Relaxed structures from a DFT study of SiCl2I2 adsorbed on Si-terminated TiSi(210) (axes b < c < a)

They can include metastable forms and reference structures, such as a clean host or a free molecule. Learned potentials proposed many of the starting structures, and made any amorphous part.

A slab (Cl2I2Si33Ti32), relaxed in rev-vdW-DF2 with the first 36 atoms held:
69
Lattice="10.9641 0 0 -4.5495 8.8918 0 0 0 25" pbc="T T F"
Si -0.157 1.901 6
Si 4.657 3.206 6
Si -2.432 6.347 6
Si 2.382 7.652 6
Ti 2.087 3.151 6.142
Ti 6.984 4.295 6.142
Ti -0.188 7.597 6.142
Ti 4.709 8.741 6.142
Ti 1.447 0.019 6.636
Ti 6.344 1.162 6.636
Ti -0.828 4.465 6.636
Ti 4.069 5.608 6.636
Si 3.774 1.107 6.778
Si 8.588 2.413 6.778
Si 1.499 5.553 6.778
Si 6.313 6.859 6.778
Si 8.401 0.67 8.426
Si 2.251 1.975 8.426
Si 6.126 5.116 8.426
Si -0.024 6.421 8.426
Ti -0.319 1.92 8.568
Ti 4.578 3.064 8.568
Ti -2.594 6.366 8.568
Ti 2.303 7.51 8.568
Ti 7.73 3.234 9.062
Ti 1.663 4.377 9.062
Ti 5.455 7.68 9.062
Ti -0.612 8.823 9.062
Si 6.182 1.181 9.204
Si -0.907 4.322 9.204
Si 3.907 5.627 9.204
Si -3.182 8.768 9.204
Si -0.155 0.744 10.852
Si 3.72 3.885 10.852
Si -2.43 5.19 10.852
Si 1.445 8.331 10.852
Ti 8.232 0.691 11.03
Ti 2.163 1.84 11.038
Ti 5.966 5.122 11.037
Ti -0.091 6.272 11.002
Ti 5.331 2.011 11.499
Ti -0.734 3.143 11.509
Ti 3.05 6.443 11.52
Ti -3.025 7.597 11.466
Si 5.361 7.561 11.634
Si -0.755 8.822 11.593
Si 7.643 3.111 11.678
Si 1.52 4.373 11.675
Ti -0.197 0.64 13.335
Si -1.034 7.149 13.3
Ti 3.612 3.891 13.354
Ti -2.49 5.072 13.352
Ti 1.266 8.326 13.397
Si 3.901 8.354 13.41
Si 6.192 3.907 13.528
Si 1.316 2.735 13.552
Ti 2.943 0.816 13.767
Ti 7.884 1.85 13.944
Ti 0.648 5.317 13.891
Ti 5.671 6.364 13.857
Si -3.149 7.658 14.142
Si 5.216 1.843 14.159
Si -0.923 3.2 14.18
Si 3.037 6.24 14.23
I 0.412 7.198 16.076
Cl 5.662 6.616 16.372
Si 3.476 7.094 16.466
I 8.165 0.874 16.677
Cl 3.148 6.318 18.384

A slab (Cl2I2Si33Ti32), relaxed in rev-vdW-DF2 with the first 36 atoms held:
69
Lattice="10.9641 0 0 -4.5495 8.8918 0 0 0 25" pbc="T T F"
Si -0.157 1.901 6
Si 4.657 3.206 6
Si -2.432 6.347 6
Si 2.382 7.652 6
Ti 2.087 3.151 6.142
Ti 6.984 4.295 6.142
Ti -0.188 7.597 6.142
Ti 4.709 8.741 6.142
Ti 1.447 0.019 6.636
Ti 6.344 1.162 6.636
Ti -0.828 4.465 6.636
Ti 4.069 5.608 6.636
Si 3.774 1.107 6.778
Si 8.588 2.413 6.778
Si 1.499 5.553 6.778
Si 6.313 6.859 6.778
Si 8.401 0.67 8.426
Si 2.251 1.975 8.426
Si 6.126 5.116 8.426
Si -0.024 6.421 8.426
Ti -0.319 1.92 8.568
Ti 4.578 3.064 8.568
Ti -2.594 6.366 8.568
Ti 2.303 7.51 8.568
Ti 7.73 3.234 9.062
Ti 1.663 4.377 9.062
Ti 5.455 7.68 9.062
Ti -0.612 8.823 9.062
Si 6.182 1.181 9.204
Si -0.907 4.322 9.204
Si 3.907 5.627 9.204
Si -3.182 8.768 9.204
Si -0.155 0.744 10.852
Si 3.72 3.885 10.852
Si -2.43 5.19 10.852
Si 1.445 8.331 10.852
Ti 8.231 0.688 11.015
Ti 2.172 1.831 11.024
Ti 5.968 5.128 11.04
Ti -0.096 6.274 11.011
Ti 5.317 2.004 11.509
Ti -0.725 3.145 11.502
Ti 3.041 6.465 11.467
Ti -3.023 7.593 11.487
Si 5.349 7.577 11.613
Si -0.763 8.808 11.634
Si 7.643 3.105 11.677
Si 1.534 4.37 11.656
Ti -0.176 0.622 13.343
Ti -2.457 5.064 13.342
Si -0.996 7.149 13.399
Ti 1.31 8.299 13.354
Si 1.337 2.715 13.477
Ti 3.615 3.9 13.464
Si 6.22 3.917 13.512
Si 3.934 8.393 13.484
Ti 5.634 6.348 13.744
Ti 2.937 0.784 13.912
Ti 0.702 5.305 13.871
Ti 7.946 1.917 13.994
Si 3.096 6.274 14.031
Si 5.311 1.77 14.117
Si -3.2 7.572 14.137
Si -0.846 3.233 14.163
I 1.203 7.081 16.073
Cl 3.564 3.989 16.223
Cl 2.709 0.764 16.331
Si 4.596 2.045 16.427
I 8.118 1.66 16.649

A slab (Cl2I2Si33Ti32), relaxed in rev-vdW-DF2 with the first 36 atoms held:
69
Lattice="10.9641 0 0 -4.5495 8.8918 0 0 0 25" pbc="T T F"
Si -0.157 1.901 6
Si 4.657 3.206 6
Si -2.432 6.347 6
Si 2.382 7.652 6
Ti 2.087 3.151 6.142
Ti 6.984 4.295 6.142
Ti -0.188 7.597 6.142
Ti 4.709 8.741 6.142
Ti 1.447 0.019 6.636
Ti 6.344 1.162 6.636
Ti -0.828 4.465 6.636
Ti 4.069 5.608 6.636
Si 3.774 1.107 6.778
Si 8.588 2.413 6.778
Si 1.499 5.553 6.778
Si 6.313 6.859 6.778
Si 8.401 0.67 8.426
Si 2.251 1.975 8.426
Si 6.126 5.116 8.426
Si -0.024 6.421 8.426
Ti -0.319 1.92 8.568
Ti 4.578 3.064 8.568
Ti -2.594 6.366 8.568
Ti 2.303 7.51 8.568
Ti 7.73 3.234 9.062
Ti 1.663 4.377 9.062
Ti 5.455 7.68 9.062
Ti -0.612 8.823 9.062
Si 6.182 1.181 9.204
Si -0.907 4.322 9.204
Si 3.907 5.627 9.204
Si -3.182 8.768 9.204
Si -0.155 0.744 10.852
Si 3.72 3.885 10.852
Si -2.43 5.19 10.852
Si 1.445 8.331 10.852
Ti 8.237 0.675 11.039
Ti 2.185 1.823 10.993
Ti 5.958 5.133 11.011
Ti -0.109 6.288 11.024
Ti 3.056 6.466 11.44
Ti 5.322 2.003 11.474
Ti -0.739 3.157 11.53
Ti -3.016 7.596 11.491
Si 7.636 3.11 11.6
Si 1.523 4.397 11.639
Si 5.363 7.555 11.664
Si -0.762 8.825 11.662
Si 1.3 2.662 13.276
Ti -2.457 5.03 13.35
Ti -0.2 0.595 13.35
Ti 3.591 3.909 13.442
Si 6.212 3.883 13.402
Si -1.012 7.15 13.413
Ti 1.29 8.362 13.415
Si 3.922 8.382 13.534
Ti 7.844 1.898 13.769
Ti 2.898 0.828 13.946
Ti 0.697 5.227 13.931
Ti 5.57 6.3 13.899
Si 2.978 6.299 13.974
Si 5.253 1.838 14.132
Si -3.206 7.569 14.189
Si -0.92 3.091 14.272
Si 1.027 3.599 15.845
I 0.92 7.201 16.081
I 4.8 4.99 16.241
Cl 2.166 1.705 16.265
Cl 0.327 3.798 17.812

A slab (Cl2I2Si33Ti32), relaxed in rev-vdW-DF2 with the first 36 atoms held:
69
Lattice="10.9641 0 0 -4.5495 8.8918 0 0 0 25" pbc="T T F"
Si -0.157 1.901 6
Si 4.657 3.206 6
Si -2.432 6.347 6
Si 2.382 7.652 6
Ti 2.087 3.151 6.142
Ti 6.984 4.295 6.142
Ti -0.188 7.597 6.142
Ti 4.709 8.741 6.142
Ti 1.447 0.019 6.636
Ti 6.344 1.162 6.636
Ti -0.828 4.465 6.636
Ti 4.069 5.608 6.636
Si 3.774 1.107 6.778
Si 8.588 2.413 6.778
Si 1.499 5.553 6.778
Si 6.313 6.859 6.778
Si 8.401 0.67 8.426
Si 2.251 1.975 8.426
Si 6.126 5.116 8.426
Si -0.024 6.421 8.426
Ti -0.319 1.92 8.568
Ti 4.578 3.064 8.568
Ti -2.594 6.366 8.568
Ti 2.303 7.51 8.568
Ti 7.73 3.234 9.062
Ti 1.663 4.377 9.062
Ti 5.455 7.68 9.062
Ti -0.612 8.823 9.062
Si 6.182 1.181 9.204
Si -0.907 4.322 9.204
Si 3.907 5.627 9.204
Si -3.182 8.768 9.204
Si -0.155 0.744 10.852
Si 3.72 3.885 10.852
Si -2.43 5.19 10.852
Si 1.445 8.331 10.852
Ti 8.24 0.703 11.011
Ti 2.171 1.832 11.034
Ti 5.961 5.137 11.027
Ti -0.109 6.275 11.038
Ti 5.334 2.006 11.501
Ti -0.741 3.145 11.492
Ti 3.046 6.429 11.478
Ti -3.002 7.588 11.454
Si 1.51 4.348 11.62
Si -0.755 8.805 11.611
Si 7.649 3.127 11.684
Si 5.38 7.557 11.656
Si 3.795 8.327 13.292
Ti -0.285 0.657 13.408
Ti 3.575 3.936 13.352
Si 6.138 3.932 13.417
Ti -2.538 5.128 13.412
Ti 1.28 8.38 13.353
Si 1.296 2.744 13.534
Si -0.956 7.189 13.53
Ti 2.973 0.872 13.751
Ti 0.662 5.291 13.762
Ti 7.897 1.883 13.968
Ti 5.605 6.425 13.971
Si -3.158 7.786 14.018
Si -0.933 3.286 14.139
Si 5.248 1.876 14.202
Si 2.939 6.313 14.184
I 9.585 0.067 15.974
I 7.219 5.538 16.212
Si 7.622 2.815 16.395
Cl 6.091 2.216 17.702
Cl 9.214 3.139 17.753

A slab (Cl2I2Si33Ti32), relaxed in rev-vdW-DF2 with the first 36 atoms held:
69
Lattice="10.9641 0 0 -4.5495 8.8918 0 0 0 25" pbc="T T F"
Si -0.157 1.901 6
Si 4.657 3.206 6
Si -2.432 6.347 6
Si 2.382 7.652 6
Ti 2.087 3.151 6.142
Ti 6.984 4.295 6.142
Ti -0.188 7.597 6.142
Ti 4.709 8.741 6.142
Ti 1.447 0.019 6.636
Ti 6.344 1.162 6.636
Ti -0.828 4.465 6.636
Ti 4.069 5.608 6.636
Si 3.774 1.107 6.778
Si 8.588 2.413 6.778
Si 1.499 5.553 6.778
Si 6.313 6.859 6.778
Si 8.401 0.67 8.426
Si 2.251 1.975 8.426
Si 6.126 5.116 8.426
Si -0.024 6.421 8.426
Ti -0.319 1.92 8.568
Ti 4.578 3.064 8.568
Ti -2.594 6.366 8.568
Ti 2.303 7.51 8.568
Ti 7.73 3.234 9.062
Ti 1.663 4.377 9.062
Ti 5.455 7.68 9.062
Ti -0.612 8.823 9.062
Si 6.182 1.181 9.204
Si -0.907 4.322 9.204
Si 3.907 5.627 9.204
Si -3.182 8.768 9.204
Si -0.155 0.744 10.852
Si 3.72 3.885 10.852
Si -2.43 5.19 10.852
Si 1.445 8.331 10.852
Ti 8.239 0.68 11.038
Ti 2.168 1.83 11.011
Ti 5.96 5.141 11.024
Ti -0.11 6.29 11.044
Ti 5.324 2.011 11.512
Ti -0.734 3.142 11.491
Ti 3.051 6.453 11.506
Ti -3.006 7.591 11.486
Si 7.641 3.113 11.637
Si 1.52 4.365 11.607
Si 5.361 7.567 11.668
Si -0.76 8.839 11.697
Ti -0.195 0.632 13.345
Ti 3.588 3.97 13.33
Ti -2.451 5.082 13.329
Si 6.197 3.927 13.419
Ti 1.332 8.389 13.368
Si 1.33 2.735 13.452
Si -0.951 7.183 13.536
Si 3.92 8.374 13.533
Ti 0.667 5.277 13.757
Ti 7.927 1.926 13.868
Ti 5.58 6.303 13.91
Ti 2.873 0.811 14.055
Si -0.871 3.206 14.141
Si -3.224 7.558 14.105
Si 2.917 6.321 14.161
Si 5.24 1.885 14.286
Cl 2.466 0.988 16.271
Si 5.625 2.755 16.532
I 5.728 5.399 16.66
I 8.067 1.933 16.755
Cl 4.78 2.268 18.37
